Relaxed point defects in ZrHf3Si2 (Fmm2)

Each is one defect in a periodic cell, named by the atoms that it adds and removes. Nearby atoms may have rearranged, and its site needn't be the most stable one. Unless it was free, the lattice is the bulk crystal's, which may come from another functional.

One Hf vacancy (Hf23Si16Zr8, net moment 1.5 μB), relaxed in r2SCAN:
47
Lattice="0 10.3987 0 0 -5.1993 -9.2828 -9.3221 5.1993 0" pbc="T T T"
Hf -1.492 -2.645 -9.281
Hf -7.83 2.554 -9.281
Hf -1.492 2.645 -9.281
Hf -7.83 7.844 -9.281
Zr 0 0 -7.971
Zr -4.661 2.6 -7.821
Zr 0 5.199 -7.821
Zr -4.661 7.799 -7.821
Si -2.31 -1.29 -6.975
Si -6.99 1.302 -6.963
Si -2.31 1.29 -6.975
Si -7.012 3.909 -6.975
Si -2.332 3.898 -6.963
Si -7.012 6.489 -6.975
Si -2.332 6.501 -6.963
Si -6.99 9.097 -6.963
Hf 0 -2.597 -6.092
Hf -4.655 0 -6.097
Hf 0 2.597 -6.092
Hf -4.667 5.199 -6.097
Hf -1.484 5.199 -4.662
Hf -7.839 10.399 -4.662
Hf -1.464 0 -4.645
Hf -6.132 2.599 -4.641
Hf -3.19 2.601 -4.641
Hf -7.858 5.199 -4.645
Hf -6.132 7.8 -4.641
Hf -3.19 7.798 -4.641
Zr 0 2.614 -3.157
Zr -4.638 5.199 -3.177
Zr 0 7.785 -3.157
Zr -4.684 10.399 -3.177
Si -2.344 1.296 -2.326
Si -6.978 3.903 -2.326
Si -2.306 3.907 -2.299
Si -6.978 6.496 -2.326
Si -2.306 6.491 -2.299
Si -7.016 9.107 -2.299
Si -2.344 9.102 -2.326
Si -7.016 11.691 -2.299
Hf 0 0 -1.461
Hf -4.661 2.6 -1.45
Hf -4.661 7.799 -1.45
Hf -6.128 5.199 -0.011
Hf -3.201 5.199 -0.004
Hf -6.122 10.399 -0.004
Hf -3.194 10.399 -0.011

One Zr vacancy (Hf24Si16Zr7, net moment 1.1 μB), relaxed in r2SCAN:
47
Lattice="0 10.3987 0 0 -5.1993 -9.2828 -9.3221 5.1993 0" pbc="T T T"
Hf -3.194 0 -9.277
Hf -6.128 5.199 -9.277
Zr 0 0 -7.831
Zr -4.661 2.6 -7.834
Zr -4.661 7.799 -7.834
Si -2.343 -1.295 -6.956
Si -7.032 1.287 -6.984
Si -2.343 1.295 -6.956
Si -6.979 3.904 -6.956
Si -2.29 3.912 -6.984
Si -6.979 6.494 -6.956
Si -2.29 6.487 -6.984
Si -7.032 9.111 -6.984
Hf 0 -2.605 -6.122
Hf -4.69 0 -6.111
Hf 0 2.605 -6.122
Hf -4.632 5.199 -6.111
Hf -6.131 2.598 -4.651
Hf -3.191 2.601 -4.651
Hf -6.131 7.801 -4.651
Hf -3.191 7.797 -4.651
Hf -1.465 0 -4.645
Hf -7.857 5.199 -4.645
Hf -1.483 5.199 -4.63
Hf -7.839 10.399 -4.63
Zr 0 2.599 -3.193
Zr -4.666 5.199 -3.19
Zr 0 7.8 -3.193
Zr -4.656 10.399 -3.19
Si -2.313 1.29 -2.31
Si -7.009 3.909 -2.31
Si -2.332 3.897 -2.317
Si -7.009 6.49 -2.31
Si -2.332 6.502 -2.317
Si -6.99 9.096 -2.317
Si -2.313 9.108 -2.31
Si -6.99 11.701 -2.317
Hf -4.661 2.6 -1.465
Hf 0 5.199 -1.465
Hf -4.661 7.799 -1.465
Hf 0 0 -1.347
Hf -1.485 2.636 -0.007
Hf -6.129 5.199 -0.001
Hf -7.837 7.835 -0.007
Hf -1.485 7.763 -0.007
Hf -3.193 10.399 -0.001
Hf -7.837 12.962 -0.007

One Si vacancy (Hf24Si15Zr8), relaxed in r2SCAN:
47
Lattice="0 10.3987 0 0 -5.1993 -9.2828 -9.3221 5.1993 0" pbc="T T T"
Hf -6.143 -0.026 -9.274
Hf -7.84 2.625 -9.274
Zr -0.004 0 -7.837
Zr -4.686 2.617 -7.809
Zr -4.657 7.799 -7.837
Zr -9.297 10.382 -7.809
Si -2.331 -1.3 -6.963
Si -2.343 1.301 -6.962
Si -6.995 3.936 -6.963
Si -2.331 3.9 -6.965
Si -6.992 6.499 -6.964
Si -2.318 6.498 -6.962
Si -6.988 9.063 -6.963
Hf -4.675 -0.03 -6.112
Hf -9.308 2.629 -6.112
Hf -0.001 2.603 -6.095
Hf -4.66 5.196 -6.095
Hf -6.148 2.623 -4.665
Hf -7.835 10.375 -4.665
Hf -1.471 -0.004 -4.649
Hf -3.211 2.603 -4.648
Hf -7.859 5.198 -4.645
Hf -1.45 5.196 -4.648
Hf -6.124 7.801 -4.645
Hf -3.19 7.803 -4.649
Zr -4.664 5.197 -3.188
Zr -9.319 7.802 -3.188
Zr -4.665 10.397 -3.211
Zr -9.318 13 -3.211
Si -2.33 1.299 -2.32
Si -6.991 3.899 -2.323
Si -2.331 3.9 -2.32
Si -6.992 6.499 -2.312
Si -2.331 6.5 -2.32
Si -6.992 9.099 -2.323
Si -2.331 9.099 -2.32
Si -6.992 11.699 -2.332
Hf -4.664 2.602 -1.461
Hf -9.319 10.396 -1.461
Hf -9.316 5.199 -1.434
Hf -4.667 7.8 -1.434
Hf -1.449 2.602 0
Hf -3.212 5.197 0
Hf -1.469 7.804 -0.001
Hf -6.125 10.396 -0.006
Hf -3.192 10.394 -0.001
Hf -7.858 13.002 -0.006
